Relaxed surfaces of NbCrGe (P-62m)

Miller indices refer to the conventional cell with roughly a = 6.8 Å, c = 3.4 Å. A slab's termination, or an adsorbate's site, needn't be the most stable one. Unless it was free, the lattice is the bulk crystal's, which may come from another functional.

A (10-11) slab (12 Cr, 12 Ge and 12 Nb atoms, net moment 26.1 μB), relaxed in r2SCAN with the first 14 atoms held:
36
Lattice="6.6167 0 0 3.3083 6.8133 0 0 0 26.9191" pbc="T T F"
Cr 7.44 1.792 11.261
Ge 3.308 1.385 11.523
Nb 2.752 3.988 12.04
Ge 6.617 3.988 12.04
Ge 3.308 6.591 12.557
Cr 7.44 6.184 12.819
Nb 5.241 1.983 13.329
Cr 4.971 4.985 13.59
Nb 1.932 1.173 13.851
Cr 7.44 3.786 14.361
Ge 3.308 3.379 14.623
Ge 6.617 5.982 15.14
Nb 9.369 5.982 15.14
Ge 6.617 1.772 15.656
Cr 4.817 1.351 7.425
Nb 5.253 4.044 8.042
Ge 6.703 6.251 8.344
Cr 4.201 6.592 8.27
Ge 6.75 2.03 8.809
Nb 2.778 1.976 9.095
Ge 3.167 4.607 9.423
Cr 7.367 4.233 9.709
Nb 5.247 0.049 10.239
Cr 4.978 3.007 10.401
Nb 5.241 5.989 10.786
Cr 4.116 1.361 16.079
Nb 5.224 3.989 16.376
Cr 1.633 0.11 16.76
Nb 1.937 3.097 16.912
Cr 7.323 5.731 17.509
Ge 3.145 5.346 17.8
Nb 5.95 1.142 18.038
Ge 3.198 1.141 18.467
Cr 4.259 3.306 18.795
Ge 6.779 3.585 18.813
Nb 5.331 5.762 19.119

A (11-22) slab (21 Cr, 21 Ge and 21 Nb atoms, net moment 44.8 μB), relaxed in r2SCAN with the first 24 atoms held:
63
Lattice="7.574 0 0 0 11.4604 0 0 0 26.4488" pbc="T T F"
Ge 2.691 3.82 11.28
Ge 6.478 5.73 11.28
Ge 2.691 7.64 11.28
Cr 1.972 1.426 11.68
Cr 1.972 10.035 11.68
Cr 1.238 5.73 12.089
Nb 4.789 2.383 12.22
Nb 4.789 9.077 12.22
Nb 4.073 5.73 12.619
Ge 3.587 0 12.89
Ge 7.374 1.91 12.89
Ge 7.374 9.55 12.89
Cr 6.655 4.305 13.29
Cr 6.655 7.156 13.29
Cr 5.922 0 13.699
Nb 1.899 3.347 13.83
Nb 1.899 8.114 13.83
Nb 1.183 0 14.229
Ge 4.484 3.82 14.5
Ge 0.697 5.73 14.5
Ge 4.484 7.64 14.5
Cr 3.765 1.426 14.9
Cr 3.765 10.035 14.9
Cr 3.032 5.73 15.309
Nb 6.015 3.666 7.821
Nb 6.015 7.795 7.821
Ge 4.388 5.73 7.921
Ge 1.063 3.905 8.018
Ge 1.063 7.556 8.018
Cr 0.263 1.55 8.52
Cr 0.263 9.91 8.52
Cr 7.036 5.73 8.86
Nb 2.998 2.472 9.164
Nb 2.998 8.988 9.164
Ge 1.92 0 9.515
Nb 2.276 5.73 9.523
Ge 5.56 1.802 9.593
Ge 5.56 9.658 9.593
Cr 4.894 4.287 9.984
Cr 4.894 7.173 9.984
Cr 4.131 0 10.515
Nb 0.079 3.367 10.669
Nb 0.079 8.093 10.669
Nb 7.022 0 11.01
Nb 6.581 2.416 15.402
Nb 6.581 9.044 15.402
Nb 5.882 5.73 15.795
Ge 5.479 0 16.073
Ge 1.561 1.989 16.213
Ge 1.561 9.472 16.213
Cr 0.839 4.361 16.57
Cr 0.839 7.1 16.57
Nb 3.678 3.442 16.907
Nb 3.678 8.018 16.907
Cr 0.193 0 16.962
Nb 3.043 0 17.101
Ge 6.244 3.703 17.736
Ge 6.244 7.757 17.736
Ge 2.53 5.73 17.87
Cr 5.202 1.427 18.135
Cr 5.202 10.033 18.135
Cr 4.914 5.73 18.41
Nb 0.038 5.73 18.614
